Relaxed crystal structures

NiCd2 (P4/mmm), relaxed in r2SCAN:
{"group": "P4/mmm", "cell": {"a": 4.46, "c": 2.853}, "sites": [["Ni", "1a", 0, 0, 0], ["Cd", "2e", 0, 0.5, 0.5]]}

RhCdH (P4/mmm), relaxed in r2SCAN:
{"group": "P4/mmm", "cell": {"a": 3.298, "c": 3.355}, "sites": [["Rh", "1a", 0, 0, 0], ["Cd", "1d", 0.5, 0.5, 0.5], ["H", "1b", 0, 0, 0.5]]}

PdCdH (P4/mmm), relaxed in r2SCAN:
{"group": "P4/mmm", "cell": {"a": 3.366, "c": 3.401}, "sites": [["Pd", "1a", 0, 0, 0], ["Cd", "1d", 0.5, 0.5, 0.5], ["H", "1b", 0, 0, 0.5]]}

RhAuCd2H2 (P4/mmm), relaxed in r2SCAN:
{"group": "P4/mmm", "cell": {"a": 3.438, "c": 6.628}, "sites": [["Rh", "1a", 0, 0, 0], ["Au", "1b", 0, 0, 0.5], ["Cd", "2h", 0.5, 0.5, 0.2636], ["H", "2f", 0, 0.5, 0]]}

IrAuCd2H2 (P4/mmm), relaxed in r2SCAN:
{"group": "P4/mmm", "cell": {"a": 3.476, "c": 6.569}, "sites": [["Ir", "1a", 0, 0, 0], ["Au", "1b", 0, 0, 0.5], ["Cd", "2h", 0.5, 0.5, 0.2679], ["H", "2f", 0, 0.5, 0]]}

RhPdCd2H2 (P4/mmm), relaxed in r2SCAN:
{"group": "P4/mmm", "cell": {"a": 3.404, "c": 6.463}, "sites": [["Rh", "1a", 0, 0, 0], ["Pd", "1b", 0, 0, 0.5], ["Cd", "2h", 0.5, 0.5, 0.272], ["H", "2f", 0, 0.5, 0]]}

RhCdH (P4/mmm), relaxed in r2SCAN:
{"group": "P4/mmm", "cell": {"a": 3.361, "c": 6.528}, "sites": [["Rh", "1a", 0, 0, 0], ["Rh", "1b", 0, 0, 0.5], ["Cd", "2h", 0.5, 0.5, 0.2756], ["H", "2f", 0, 0.5, 0]]}

RhPtCd2H2 (P4/mmm), relaxed in r2SCAN:
{"group": "P4/mmm", "cell": {"a": 3.434, "c": 6.343}, "sites": [["Rh", "1a", 0, 0, 0], ["Pt", "1b", 0, 0, 0.5], ["Cd", "2h", 0.5, 0.5, 0.2711], ["H", "2f", 0, 0.5, 0]]}

RhAgCd2H2 (P4/mmm), relaxed in r2SCAN:
{"group": "P4/mmm", "cell": {"a": 3.439, "c": 6.603}, "sites": [["Rh", "1a", 0, 0, 0], ["Ag", "1b", 0, 0, 0.5], ["Cd", "2h", 0.5, 0.5, 0.2634], ["H", "2f", 0, 0.5, 0]]}

RhPdCd2H (P4/mmm), relaxed in r2SCAN:
{"group": "P4/mmm", "cell": {"a": 4.55, "c": 3.394}, "sites": [["Rh", "1a", 0, 0, 0], ["H", "1b", 0, 0, 0.5], ["Pd", "1c", 0.5, 0.5, 0], ["Cd", "2e", 0, 0.5, 0.5]]}

RhCd2H (P4/mmm), relaxed in r2SCAN:
{"group": "P4/mmm", "cell": {"a": 4.622, "c": 3.23}, "sites": [["Rh", "1a", 0, 0, 0], ["H", "1b", 0, 0, 0.5], ["Cd", "2e", 0, 0.5, 0.5]]}

RuAuCd2H2 (P4/mmm), relaxed in r2SCAN:
{"group": "P4/mmm", "cell": {"a": 3.498, "c": 6.293}, "sites": [["Ru", "1a", 0, 0, 0], ["Au", "1b", 0, 0, 0.5], ["Cd", "2h", 0.5, 0.5, 0.2622], ["H", "2f", 0, 0.5, 0]]}
